Relaxed structures from a DFT study of OH adsorbed on Ir(111) precovered with 9.7 O per nm²

They can include metastable forms and reference structures, such as a clean host or a free molecule. Learned potentials proposed many of the starting structures, and made any amorphous part.

A slab (HIr96O11), relaxed in rev-vdW-DF2 with the first 64 atoms held:
108
Lattice="10.9144 0 0 -5.4572 9.4522 0 0 0 27.5" pbc="T T F"
Ir 1.364 0.788 6
Ir 4.093 0.788 6
Ir 6.822 0.788 6
Ir 9.55 0.788 6
Ir 0 3.151 6
Ir 2.729 3.151 6
Ir 5.457 3.151 6
Ir 8.186 3.151 6
Ir -1.364 5.514 6
Ir 1.364 5.514 6
Ir 4.093 5.514 6
Ir 6.822 5.514 6
Ir -2.729 7.877 6
Ir 0 7.877 6
Ir 2.729 7.877 6
Ir 5.457 7.877 6
Ir 0 0 8.228
Ir 2.729 0 8.228
Ir 5.457 0 8.228
Ir 8.186 0 8.228
Ir -1.364 2.363 8.228
Ir 1.364 2.363 8.228
Ir 4.093 2.363 8.228
Ir 6.822 2.363 8.228
Ir -2.729 4.726 8.228
Ir 0 4.726 8.228
Ir 2.729 4.726 8.228
Ir 5.457 4.726 8.228
Ir -4.093 7.089 8.228
Ir -1.364 7.089 8.228
Ir 1.364 7.089 8.228
Ir 4.093 7.089 8.228
Ir 0 1.575 10.456
Ir 2.729 1.575 10.456
Ir 5.457 1.575 10.456
Ir 8.186 1.575 10.456
Ir -1.364 3.938 10.456
Ir 1.364 3.938 10.456
Ir 4.093 3.938 10.456
Ir 6.822 3.938 10.456
Ir -2.729 6.301 10.456
Ir 0 6.301 10.456
Ir 2.729 6.301 10.456
Ir 5.457 6.301 10.456
Ir -4.093 8.665 10.456
Ir -1.364 8.665 10.456
Ir 1.364 8.665 10.456
Ir 4.093 8.665 10.456
Ir 1.364 0.788 12.684
Ir 4.093 0.788 12.684
Ir 6.822 0.788 12.684
Ir 9.55 0.788 12.684
Ir 0 3.151 12.684
Ir 2.729 3.151 12.684
Ir 5.457 3.151 12.684
Ir 8.186 3.151 12.684
Ir -1.364 5.514 12.684
Ir 1.364 5.514 12.684
Ir 4.093 5.514 12.684
Ir 6.822 5.514 12.684
Ir -2.729 7.877 12.684
Ir 0 7.877 12.684
Ir 2.729 7.877 12.684
Ir 5.457 7.877 12.684
Ir 2.726 0.004 14.854
Ir 5.438 -0.001 14.915
Ir 8.209 0.002 14.91
Ir 6.807 2.348 14.885
Ir 9.551 2.35 14.922
Ir 1.382 2.373 14.914
Ir -2.723 4.723 14.935
Ir -0.013 4.718 14.889
Ir 2.734 4.703 14.905
Ir 5.477 4.715 14.879
Ir -1.342 7.099 14.915
Ir 1.373 7.089 14.908
Ir 4.081 7.087 14.894
Ir 6.818 7.086 14.908
Ir -5.452 9.443 14.938
Ir 4.093 2.362 14.953
Ir -0.031 1.525 17.139
Ir -2.828 6.31 17.136
Ir 5.466 6.317 17.082
Ir 2.735 6.375 17.135
Ir 1.384 8.63 17.092
Ir 4.095 8.656 17.14
Ir 5.48 1.549 17.245
Ir 8.22 1.511 17.164
Ir 2.721 1.611 17.203
Ir -1.343 3.905 17.183
Ir 1.444 3.939 17.184
Ir 4.063 3.957 17.175
Ir 6.832 3.981 17.167
Ir 0.067 6.383 17.164
Ir -4.133 8.609 17.169
Ir -1.359 8.63 17.198
O -1.367 5.575 18.341
O 1.312 0.742 18.423
O 0.052 3.111 18.425
O 8.179 3.105 18.444
O 5.459 3.219 18.444
O 4.139 5.628 18.438
O 6.891 0.654 18.459
O 4.063 0.756 18.472
O 1.415 5.57 18.468
O -2.78 7.829 18.473
O 4.099 8.686 19.111
H 4.098 7.777 19.476

A slab (HIr96O11), relaxed in rev-vdW-DF2 with the first 64 atoms held:
108
Lattice="10.9144 0 0 -5.4572 9.4522 0 0 0 27.5" pbc="T T F"
Ir 1.364 0.788 6
Ir 4.093 0.788 6
Ir 6.822 0.788 6
Ir 9.55 0.788 6
Ir 0 3.151 6
Ir 2.729 3.151 6
Ir 5.457 3.151 6
Ir 8.186 3.151 6
Ir -1.364 5.514 6
Ir 1.364 5.514 6
Ir 4.093 5.514 6
Ir 6.822 5.514 6
Ir -2.729 7.877 6
Ir 0 7.877 6
Ir 2.729 7.877 6
Ir 5.457 7.877 6
Ir 0 0 8.228
Ir 2.729 0 8.228
Ir 5.457 0 8.228
Ir 8.186 0 8.228
Ir -1.364 2.363 8.228
Ir 1.364 2.363 8.228
Ir 4.093 2.363 8.228
Ir 6.822 2.363 8.228
Ir -2.729 4.726 8.228
Ir 0 4.726 8.228
Ir 2.729 4.726 8.228
Ir 5.457 4.726 8.228
Ir -4.093 7.089 8.228
Ir -1.364 7.089 8.228
Ir 1.364 7.089 8.228
Ir 4.093 7.089 8.228
Ir 0 1.575 10.456
Ir 2.729 1.575 10.456
Ir 5.457 1.575 10.456
Ir 8.186 1.575 10.456
Ir -1.364 3.938 10.456
Ir 1.364 3.938 10.456
Ir 4.093 3.938 10.456
Ir 6.822 3.938 10.456
Ir -2.729 6.301 10.456
Ir 0 6.301 10.456
Ir 2.729 6.301 10.456
Ir 5.457 6.301 10.456
Ir -4.093 8.665 10.456
Ir -1.364 8.665 10.456
Ir 1.364 8.665 10.456
Ir 4.093 8.665 10.456
Ir 1.364 0.788 12.684
Ir 4.093 0.788 12.684
Ir 6.822 0.788 12.684
Ir 9.55 0.788 12.684
Ir 0 3.151 12.684
Ir 2.729 3.151 12.684
Ir 5.457 3.151 12.684
Ir 8.186 3.151 12.684
Ir -1.364 5.514 12.684
Ir 1.364 5.514 12.684
Ir 4.093 5.514 12.684
Ir 6.822 5.514 12.684
Ir -2.729 7.877 12.684
Ir 0 7.877 12.684
Ir 2.729 7.877 12.684
Ir 5.457 7.877 12.684
Ir 2.739 0.004 14.905
Ir 5.453 0.001 14.904
Ir 9.552 2.334 14.912
Ir 1.374 2.368 14.907
Ir 4.095 2.362 14.892
Ir 6.819 2.366 14.906
Ir -2.712 4.732 14.898
Ir -0.008 4.73 14.902
Ir 2.729 4.712 14.904
Ir 5.461 4.712 14.904
Ir -1.362 7.073 14.899
Ir 1.391 7.101 14.91
Ir 4.096 7.073 14.932
Ir 6.8 7.1 14.912
Ir -5.453 9.45 14.94
Ir 2.734 9.447 14.941
Ir 1.398 3.925 17.142
Ir 6.806 3.919 17.14
Ir -2.68 6.274 17.148
Ir 5.47 6.334 17.147
Ir -1.351 8.69 17.139
Ir -0.025 1.544 17.161
Ir 2.783 1.598 17.175
Ir 5.415 1.601 17.169
Ir 8.226 1.554 17.159
Ir 4.102 3.88 17.176
Ir -1.357 3.986 17.15
Ir -0.039 6.272 17.15
Ir 2.737 6.338 17.151
Ir -4.117 8.643 17.152
Ir 1.401 8.642 17.156
Ir 4.097 8.662 17.158
O 1.377 0.783 18.428
O 6.826 0.785 18.421
O 0.008 3.135 18.425
O 8.195 3.141 18.432
O 1.38 5.52 18.431
O 4.103 5.515 18.433
O 6.824 5.514 18.431
O -2.726 7.877 18.427
O 0.014 7.873 18.434
O 4.092 2.365 18.585
O 4.111 8.713 19.131
H 4.075 7.81 19.507

A slab (HIr96O11), relaxed in rev-vdW-DF2 with the first 64 atoms held:
108
Lattice="10.9144 0 0 -5.4572 9.4522 0 0 0 27.5" pbc="T T F"
Ir 1.364 0.788 6
Ir 4.093 0.788 6
Ir 6.822 0.788 6
Ir 9.55 0.788 6
Ir 0 3.151 6
Ir 2.729 3.151 6
Ir 5.457 3.151 6
Ir 8.186 3.151 6
Ir -1.364 5.514 6
Ir 1.364 5.514 6
Ir 4.093 5.514 6
Ir 6.822 5.514 6
Ir -2.729 7.877 6
Ir 0 7.877 6
Ir 2.729 7.877 6
Ir 5.457 7.877 6
Ir 0 0 8.228
Ir 2.729 0 8.228
Ir 5.457 0 8.228
Ir 8.186 0 8.228
Ir -1.364 2.363 8.228
Ir 1.364 2.363 8.228
Ir 4.093 2.363 8.228
Ir 6.822 2.363 8.228
Ir -2.729 4.726 8.228
Ir 0 4.726 8.228
Ir 2.729 4.726 8.228
Ir 5.457 4.726 8.228
Ir -4.093 7.089 8.228
Ir -1.364 7.089 8.228
Ir 1.364 7.089 8.228
Ir 4.093 7.089 8.228
Ir 0 1.575 10.456
Ir 2.729 1.575 10.456
Ir 5.457 1.575 10.456
Ir 8.186 1.575 10.456
Ir -1.364 3.938 10.456
Ir 1.364 3.938 10.456
Ir 4.093 3.938 10.456
Ir 6.822 3.938 10.456
Ir -2.729 6.301 10.456
Ir 0 6.301 10.456
Ir 2.729 6.301 10.456
Ir 5.457 6.301 10.456
Ir -4.093 8.665 10.456
Ir -1.364 8.665 10.456
Ir 1.364 8.665 10.456
Ir 4.093 8.665 10.456
Ir 1.364 0.788 12.684
Ir 4.093 0.788 12.684
Ir 6.822 0.788 12.684
Ir 9.55 0.788 12.684
Ir 0 3.151 12.684
Ir 2.729 3.151 12.684
Ir 5.457 3.151 12.684
Ir 8.186 3.151 12.684
Ir -1.364 5.514 12.684
Ir 1.364 5.514 12.684
Ir 4.093 5.514 12.684
Ir 6.822 5.514 12.684
Ir -2.729 7.877 12.684
Ir 0 7.877 12.684
Ir 2.729 7.877 12.684
Ir 5.457 7.877 12.684
Ir 2.732 4.727 14.844
Ir 2.733 0.001 14.943
Ir 5.442 0.012 14.909
Ir 4.098 2.341 14.907
Ir -1.345 2.377 14.904
Ir 1.351 2.375 14.917
Ir 6.836 2.37 14.925
Ir -2.728 4.74 14.889
Ir 0.006 4.723 14.948
Ir 5.456 4.715 14.905
Ir -4.077 7.1 14.913
Ir -1.361 7.072 14.918
Ir 1.353 7.08 14.876
Ir 4.1 7.087 14.93
Ir -5.441 9.445 14.89
Ir 2.728 9.448 14.904
Ir 8.144 1.499 17.116
Ir 5.46 1.57 17.134
Ir 4.102 3.929 17.091
Ir 6.745 3.909 17.137
Ir 2.751 6.296 17.095
Ir 1.38 8.685 17.078
Ir -0.015 1.625 17.175
Ir 2.794 1.59 17.152
Ir -1.322 3.883 17.181
Ir 1.376 3.914 17.2
Ir 5.355 6.202 17.154
Ir 0.034 6.325 17.246
Ir 3.987 8.627 17.157
Ir -4.095 8.655 17.229
Ir -1.33 8.739 17.169
Ir -2.734 6.274 17.262
O 9.494 0.754 18.444
O 1.378 0.851 18.432
O 8.113 3.075 18.391
O 5.352 7.807 18.396
O 2.834 3.17 18.455
O -1.336 5.428 18.475
O 6.704 5.446 18.466
O 1.494 5.543 18.462
O -2.66 7.935 18.476
O 0.092 8 18.456
O 5.425 1.565 19.106
H 6.239 1.97 19.47

A slab (HIr96O11), relaxed in rev-vdW-DF2 with the first 64 atoms held:
108
Lattice="10.9144 0 0 -5.4572 9.4522 0 0 0 27.5" pbc="T T F"
Ir 1.364 0.788 6
Ir 4.093 0.788 6
Ir 6.822 0.788 6
Ir 9.55 0.788 6
Ir 0 3.151 6
Ir 2.729 3.151 6
Ir 5.457 3.151 6
Ir 8.186 3.151 6
Ir -1.364 5.514 6
Ir 1.364 5.514 6
Ir 4.093 5.514 6
Ir 6.822 5.514 6
Ir -2.729 7.877 6
Ir 0 7.877 6
Ir 2.729 7.877 6
Ir 5.457 7.877 6
Ir 0 0 8.228
Ir 2.729 0 8.228
Ir 5.457 0 8.228
Ir 8.186 0 8.228
Ir -1.364 2.363 8.228
Ir 1.364 2.363 8.228
Ir 4.093 2.363 8.228
Ir 6.822 2.363 8.228
Ir -2.729 4.726 8.228
Ir 0 4.726 8.228
Ir 2.729 4.726 8.228
Ir 5.457 4.726 8.228
Ir -4.093 7.089 8.228
Ir -1.364 7.089 8.228
Ir 1.364 7.089 8.228
Ir 4.093 7.089 8.228
Ir 0 1.575 10.456
Ir 2.729 1.575 10.456
Ir 5.457 1.575 10.456
Ir 8.186 1.575 10.456
Ir -1.364 3.938 10.456
Ir 1.364 3.938 10.456
Ir 4.093 3.938 10.456
Ir 6.822 3.938 10.456
Ir -2.729 6.301 10.456
Ir 0 6.301 10.456
Ir 2.729 6.301 10.456
Ir 5.457 6.301 10.456
Ir -4.093 8.665 10.456
Ir -1.364 8.665 10.456
Ir 1.364 8.665 10.456
Ir 4.093 8.665 10.456
Ir 1.364 0.788 12.684
Ir 4.093 0.788 12.684
Ir 6.822 0.788 12.684
Ir 9.55 0.788 12.684
Ir 0 3.151 12.684
Ir 2.729 3.151 12.684
Ir 5.457 3.151 12.684
Ir 8.186 3.151 12.684
Ir -1.364 5.514 12.684
Ir 1.364 5.514 12.684
Ir 4.093 5.514 12.684
Ir 6.822 5.514 12.684
Ir -2.729 7.877 12.684
Ir 0 7.877 12.684
Ir 2.729 7.877 12.684
Ir 5.457 7.877 12.684
Ir 0.025 0.005 14.895
Ir 6.82 2.346 14.912
Ir 1.358 2.357 14.933
Ir 4.114 2.374 14.916
Ir 9.533 2.356 14.892
Ir -2.714 4.741 14.894
Ir 2.717 4.71 14.878
Ir 5.458 4.717 14.94
Ir -1.34 7.091 14.903
Ir 1.383 7.09 14.909
Ir 4.076 7.092 14.906
Ir 6.799 7.075 14.873
Ir -2.725 9.449 14.93
Ir -0.017 9.446 14.889
Ir 2.73 9.43 14.897
Ir -0.014 4.704 14.974
Ir 0.024 1.519 17.148
Ir 2.676 1.56 17.148
Ir 8.197 1.592 17.098
Ir 6.856 3.975 17.1
Ir -2.748 6.291 17.06
Ir 5.51 1.641 17.179
Ir 4.183 3.929 17.186
Ir -1.483 4.024 17.198
Ir 1.41 3.971 17.204
Ir -0.021 6.272 17.158
Ir 5.496 6.269 17.15
Ir 2.768 6.366 17.184
Ir -1.337 8.636 17.205
Ir 4.051 8.646 17.156
Ir -4.074 8.687 17.159
Ir 1.43 8.662 17.19
O 4.094 0.837 18.404
O 9.55 0.799 18.433
O 2.783 3.12 18.438
O -0.074 3.152 18.36
O -2.756 7.76 18.449
O 0.041 7.841 18.445
O 5.473 7.872 18.418
O 6.865 0.848 18.459
O 4.161 5.508 18.471
O 1.37 5.555 18.45
O 8.019 3.876 18.89
H 7.983 4.739 19.358

A slab (HIr96O11), relaxed in rev-vdW-DF2 with the first 64 atoms held:
108
Lattice="10.9144 0 0 -5.4572 9.4522 0 0 0 27.5" pbc="T T F"
Ir 1.364 0.788 6
Ir 4.093 0.788 6
Ir 6.822 0.788 6
Ir 9.55 0.788 6
Ir 0 3.151 6
Ir 2.729 3.151 6
Ir 5.457 3.151 6
Ir 8.186 3.151 6
Ir -1.364 5.514 6
Ir 1.364 5.514 6
Ir 4.093 5.514 6
Ir 6.822 5.514 6
Ir -2.729 7.877 6
Ir 0 7.877 6
Ir 2.729 7.877 6
Ir 5.457 7.877 6
Ir 0 0 8.228
Ir 2.729 0 8.228
Ir 5.457 0 8.228
Ir 8.186 0 8.228
Ir -1.364 2.363 8.228
Ir 1.364 2.363 8.228
Ir 4.093 2.363 8.228
Ir 6.822 2.363 8.228
Ir -2.729 4.726 8.228
Ir 0 4.726 8.228
Ir 2.729 4.726 8.228
Ir 5.457 4.726 8.228
Ir -4.093 7.089 8.228
Ir -1.364 7.089 8.228
Ir 1.364 7.089 8.228
Ir 4.093 7.089 8.228
Ir 0 1.575 10.456
Ir 2.729 1.575 10.456
Ir 5.457 1.575 10.456
Ir 8.186 1.575 10.456
Ir -1.364 3.938 10.456
Ir 1.364 3.938 10.456
Ir 4.093 3.938 10.456
Ir 6.822 3.938 10.456
Ir -2.729 6.301 10.456
Ir 0 6.301 10.456
Ir 2.729 6.301 10.456
Ir 5.457 6.301 10.456
Ir -4.093 8.665 10.456
Ir -1.364 8.665 10.456
Ir 1.364 8.665 10.456
Ir 4.093 8.665 10.456
Ir 1.364 0.788 12.684
Ir 4.093 0.788 12.684
Ir 6.822 0.788 12.684
Ir 9.55 0.788 12.684
Ir 0 3.151 12.684
Ir 2.729 3.151 12.684
Ir 5.457 3.151 12.684
Ir 8.186 3.151 12.684
Ir -1.364 5.514 12.684
Ir 1.364 5.514 12.684
Ir 4.093 5.514 12.684
Ir 6.822 5.514 12.684
Ir -2.729 7.877 12.684
Ir 0 7.877 12.684
Ir 2.729 7.877 12.684
Ir 5.457 7.877 12.684
Ir 5.442 0.007 14.917
Ir 9.554 2.349 14.92
Ir 1.368 2.379 14.887
Ir 4.098 2.362 14.938
Ir 6.822 2.358 14.854
Ir -0.013 4.732 14.915
Ir 2.737 4.703 14.903
Ir 5.478 4.716 14.882
Ir 8.186 4.721 14.944
Ir -1.353 7.081 14.884
Ir 1.374 7.087 14.924
Ir 4.08 7.089 14.899
Ir 6.815 7.087 14.917
Ir -5.453 9.448 14.934
Ir -2.71 9.449 14.885
Ir 2.735 9.448 14.941
Ir -0.001 1.516 17.147
Ir 2.748 1.58 17.122
Ir 2.768 6.343 17.129
Ir 5.464 6.312 17.089
Ir -4.133 8.626 17.149
Ir 1.402 8.649 17.142
Ir 4.091 8.66 17.146
Ir 5.398 1.549 17.203
Ir 8.202 1.54 17.172
Ir -1.373 3.895 17.188
Ir 1.442 3.91 17.161
Ir 4.061 3.911 17.173
Ir 6.795 3.956 17.193
Ir -2.844 6.309 17.166
Ir 0 6.317 17.206
Ir -1.389 8.709 17.176
O 1.397 0.772 18.423
O 6.835 0.752 18.432
O 0.051 3.098 18.418
O -1.439 5.522 18.386
O 1.45 5.505 18.442
O 4.155 5.583 18.442
O 0.021 7.928 18.447
O 8.173 3.104 18.457
O 5.421 3.156 18.471
O -2.794 7.874 18.469
O 4.123 8.693 19.118
H 3.993 7.795 19.485

A slab (Ir96O10), relaxed in rev-vdW-DF2 with the first 64 atoms held:
106
Lattice="10.9144 0 0 -5.4572 9.4522 0 0 0 27.5" pbc="T T F"
Ir 1.364 0.788 6
Ir 4.093 0.788 6
Ir 6.822 0.788 6
Ir 9.55 0.788 6
Ir 0 3.151 6
Ir 2.729 3.151 6
Ir 5.457 3.151 6
Ir 8.186 3.151 6
Ir -1.364 5.514 6
Ir 1.364 5.514 6
Ir 4.093 5.514 6
Ir 6.822 5.514 6
Ir -2.729 7.877 6
Ir 0 7.877 6
Ir 2.729 7.877 6
Ir 5.457 7.877 6
Ir 0 0 8.228
Ir 2.729 0 8.228
Ir 5.457 0 8.228
Ir 8.186 0 8.228
Ir -1.364 2.363 8.228
Ir 1.364 2.363 8.228
Ir 4.093 2.363 8.228
Ir 6.822 2.363 8.228
Ir -2.729 4.726 8.228
Ir 0 4.726 8.228
Ir 2.729 4.726 8.228
Ir 5.457 4.726 8.228
Ir -4.093 7.089 8.228
Ir -1.364 7.089 8.228
Ir 1.364 7.089 8.228
Ir 4.093 7.089 8.228
Ir 0 1.575 10.456
Ir 2.729 1.575 10.456
Ir 5.457 1.575 10.456
Ir 8.186 1.575 10.456
Ir -1.364 3.938 10.456
Ir 1.364 3.938 10.456
Ir 4.093 3.938 10.456
Ir 6.822 3.938 10.456
Ir -2.729 6.301 10.456
Ir 0 6.301 10.456
Ir 2.729 6.301 10.456
Ir 5.457 6.301 10.456
Ir -4.093 8.665 10.456
Ir -1.364 8.665 10.456
Ir 1.364 8.665 10.456
Ir 4.093 8.665 10.456
Ir 1.364 0.788 12.684
Ir 4.093 0.788 12.684
Ir 6.822 0.788 12.684
Ir 9.55 0.788 12.684
Ir 0 3.151 12.684
Ir 2.729 3.151 12.684
Ir 5.457 3.151 12.684
Ir 8.186 3.151 12.684
Ir -1.364 5.514 12.684
Ir 1.364 5.514 12.684
Ir 4.093 5.514 12.684
Ir 6.822 5.514 12.684
Ir -2.729 7.877 12.684
Ir 0 7.877 12.684
Ir 2.729 7.877 12.684
Ir 5.457 7.877 12.684
Ir 2.729 4.729 14.85
Ir -1.345 2.376 14.907
Ir 1.346 2.374 14.918
Ir 4.077 2.35 14.877
Ir 6.841 2.372 14.906
Ir -2.729 4.743 14.893
Ir 5.46 4.716 14.917
Ir -4.079 7.1 14.912
Ir -1.364 7.067 14.921
Ir 1.353 7.078 14.88
Ir 4.1 7.085 14.928
Ir -5.442 9.445 14.891
Ir -0.016 9.442 14.877
Ir 2.734 9.448 14.914
Ir 0.006 4.723 14.953
Ir -2.726 9.449 14.954
Ir 5.456 1.573 17.049
Ir 8.113 1.523 17.135
Ir 4.111 3.914 17.094
Ir 2.753 6.297 17.095
Ir 1.369 8.703 17.078
Ir -0.009 1.628 17.173
Ir 2.812 1.595 17.159
Ir -1.326 3.878 17.186
Ir 1.379 3.913 17.201
Ir 6.751 3.873 17.163
Ir 5.349 6.208 17.157
Ir 0.04 6.335 17.247
Ir 3.988 8.617 17.158
Ir -4.101 8.65 17.232
Ir -1.312 8.755 17.181
Ir -2.729 6.275 17.251
O 9.491 0.758 18.422
O 1.384 0.851 18.425
O 8.137 3.083 18.424
O 6.708 5.441 18.448
O 5.351 7.807 18.413
O 2.834 3.171 18.469
O -1.333 5.434 18.468
O 1.495 5.544 18.459
O -2.656 7.934 18.468
O 0.097 8.004 18.473
